Relaxed structures: LaAgCdSb2

Hydrostatic pressure was applied to LaAgCdSb2. The atoms and the lattice relaxed at each pressure.

LaAgCdSb2 (P3m1), relaxed in LDA (CP2K):
{"group": "P3m1", "cell": {"a": 4.609, "c": 7.343}, "sites": [["Ag", "1b", "1/3", "2/3", 0.3349], ["Cd", "1c", "2/3", "1/3", 0.6147], ["La", "1a", 0, 0, 0.9984], ["Sb", "1b", "1/3", "2/3", 0.7434], ["Sb", "1c", "2/3", "1/3", 0.2319]]}

LaAgCdSb2 (P3m1), at 1 GPa, relaxed in HSE06 (our DFT code):
{"group": "P3m1", "cell": {"a": 4.667, "c": 7.476}, "sites": [["Ag", "1b", "1/3", "2/3", 0.3402], ["Cd", "1c", "2/3", "1/3", 0.6102], ["La", "1a", 0, 0, 0.999], ["Sb", "1b", "1/3", "2/3", 0.745], ["Sb", "1c", "2/3", "1/3", 0.2289]]}

LaAgCdSb2 (P3m1), at 1 GPa, relaxed in PBEsol (our DFT code):
{"group": "P3m1", "cell": {"a": 4.618, "c": 7.32}, "sites": [["Ag", "1b", "1/3", "2/3", 0.3369], ["Cd", "1c", "2/3", "1/3", 0.6142], ["La", "1a", 0, 0, 0.9981], ["Sb", "1b", "1/3", "2/3", 0.7446], ["Sb", "1c", "2/3", "1/3", 0.2295]]}

LaAgCdSb2 (P3m1), at 1 GPa, relaxed in r2SCAN (our DFT code):
{"group": "P3m1", "cell": {"a": 4.666, "c": 7.497}, "sites": [["Ag", "1b", "1/3", "2/3", 0.3401], ["Cd", "1c", "2/3", "1/3", 0.6099], ["La", "1a", 0, 0, 0.9989], ["Sb", "1b", "1/3", "2/3", 0.7439], ["Sb", "1c", "2/3", "1/3", 0.2305]]}

LaAgCdSb2 (P3m1), at 2 GPa, relaxed in HSE06 (our DFT code):
{"group": "P3m1", "cell": {"a": 4.645, "c": 7.428}, "sites": [["Ag", "1b", "1/3", "2/3", 0.341], ["Cd", "1c", "2/3", "1/3", 0.6105], ["La", "1a", 0, 0, 0.9985], ["Sb", "1b", "1/3", "2/3", 0.745], ["Sb", "1c", "2/3", "1/3", 0.2284]]}

LaAgCdSb2 (P3m1), at 2 GPa, relaxed in PBEsol (our DFT code):
{"group": "P3m1", "cell": {"a": 4.598, "c": 7.274}, "sites": [["Ag", "1b", "1/3", "2/3", 0.3377], ["Cd", "1c", "2/3", "1/3", 0.6145], ["La", "1a", 0, 0, 0.9976], ["Sb", "1b", "1/3", "2/3", 0.7447], ["Sb", "1c", "2/3", "1/3", 0.2288]]}

LaAgCdSb2 (P3m1), at 2 GPa, relaxed in r2SCAN (our DFT code):
{"group": "P3m1", "cell": {"a": 4.644, "c": 7.449}, "sites": [["Ag", "1b", "1/3", "2/3", 0.3412], ["Cd", "1c", "2/3", "1/3", 0.61], ["La", "1a", 0, 0, 0.9983], ["Sb", "1b", "1/3", "2/3", 0.744], ["Sb", "1c", "2/3", "1/3", 0.2298]]}

LaAgCdSb2 (P3m1), at 3 GPa, relaxed in HSE06 (our DFT code):
{"group": "P3m1", "cell": {"a": 4.624, "c": 7.383}, "sites": [["Ag", "1b", "1/3", "2/3", 0.3416], ["Cd", "1c", "2/3", "1/3", 0.6107], ["La", "1a", 0, 0, 0.998], ["Sb", "1b", "1/3", "2/3", 0.7451], ["Sb", "1c", "2/3", "1/3", 0.2279]]}

LaAgCdSb2 (P3m1), at 3 GPa, relaxed in PBEsol (our DFT code):
{"group": "P3m1", "cell": {"a": 4.579, "c": 7.231}, "sites": [["Ag", "1b", "1/3", "2/3", 0.3382], ["Cd", "1c", "2/3", "1/3", 0.6148], ["La", "1a", 0, 0, 0.9971], ["Sb", "1b", "1/3", "2/3", 0.7449], ["Sb", "1c", "2/3", "1/3", 0.2283]]}

LaAgCdSb2 (P3m1), at 3 GPa, relaxed in r2SCAN (our DFT code):
{"group": "P3m1", "cell": {"a": 4.623, "c": 7.406}, "sites": [["Ag", "1b", "1/3", "2/3", 0.3419], ["Cd", "1c", "2/3", "1/3", 0.6102], ["La", "1a", 0, 0, 0.9979], ["Sb", "1b", "1/3", "2/3", 0.744], ["Sb", "1c", "2/3", "1/3", 0.2294]]}

LaAgCdSb2 (P3m1), at 4 GPa, relaxed in HSE06 (our DFT code):
{"group": "P3m1", "cell": {"a": 4.604, "c": 7.341}, "sites": [["Ag", "1b", "1/3", "2/3", 0.3421], ["Cd", "1c", "2/3", "1/3", 0.611], ["La", "1a", 0, 0, 0.9976], ["Sb", "1b", "1/3", "2/3", 0.7452], ["Sb", "1c", "2/3", "1/3", 0.2275]]}

LaAgCdSb2 (P3m1), at 4 GPa, relaxed in PBEsol (our DFT code):
{"group": "P3m1", "cell": {"a": 4.561, "c": 7.19}, "sites": [["Ag", "1b", "1/3", "2/3", 0.3387], ["Cd", "1c", "2/3", "1/3", 0.6151], ["La", "1a", 0, 0, 0.9967], ["Sb", "1b", "1/3", "2/3", 0.7451], ["Sb", "1c", "2/3", "1/3", 0.2278]]}

LaAgCdSb2 (P3m1), at 4 GPa, relaxed in r2SCAN (our DFT code):
{"group": "P3m1", "cell": {"a": 4.603, "c": 7.365}, "sites": [["Ag", "1b", "1/3", "2/3", 0.3426], ["Cd", "1c", "2/3", "1/3", 0.6103], ["La", "1a", 0, 0, 0.9974], ["Sb", "1b", "1/3", "2/3", 0.744], ["Sb", "1c", "2/3", "1/3", 0.2289]]}

LaAgCdSb2 (P3m1), at 4 GPa, relaxed in LDA (CP2K):
{"group": "P3m1", "cell": {"a": 4.535, "c": 7.183}, "sites": [["Ag", "1b", "1/3", "2/3", 0.3381], ["Cd", "1c", "2/3", "1/3", 0.6153], ["La", "1a", 0, 0, 0.9965], ["Sb", "1b", "1/3", "2/3", 0.7439], ["Sb", "1c", "2/3", "1/3", 0.2295]]}
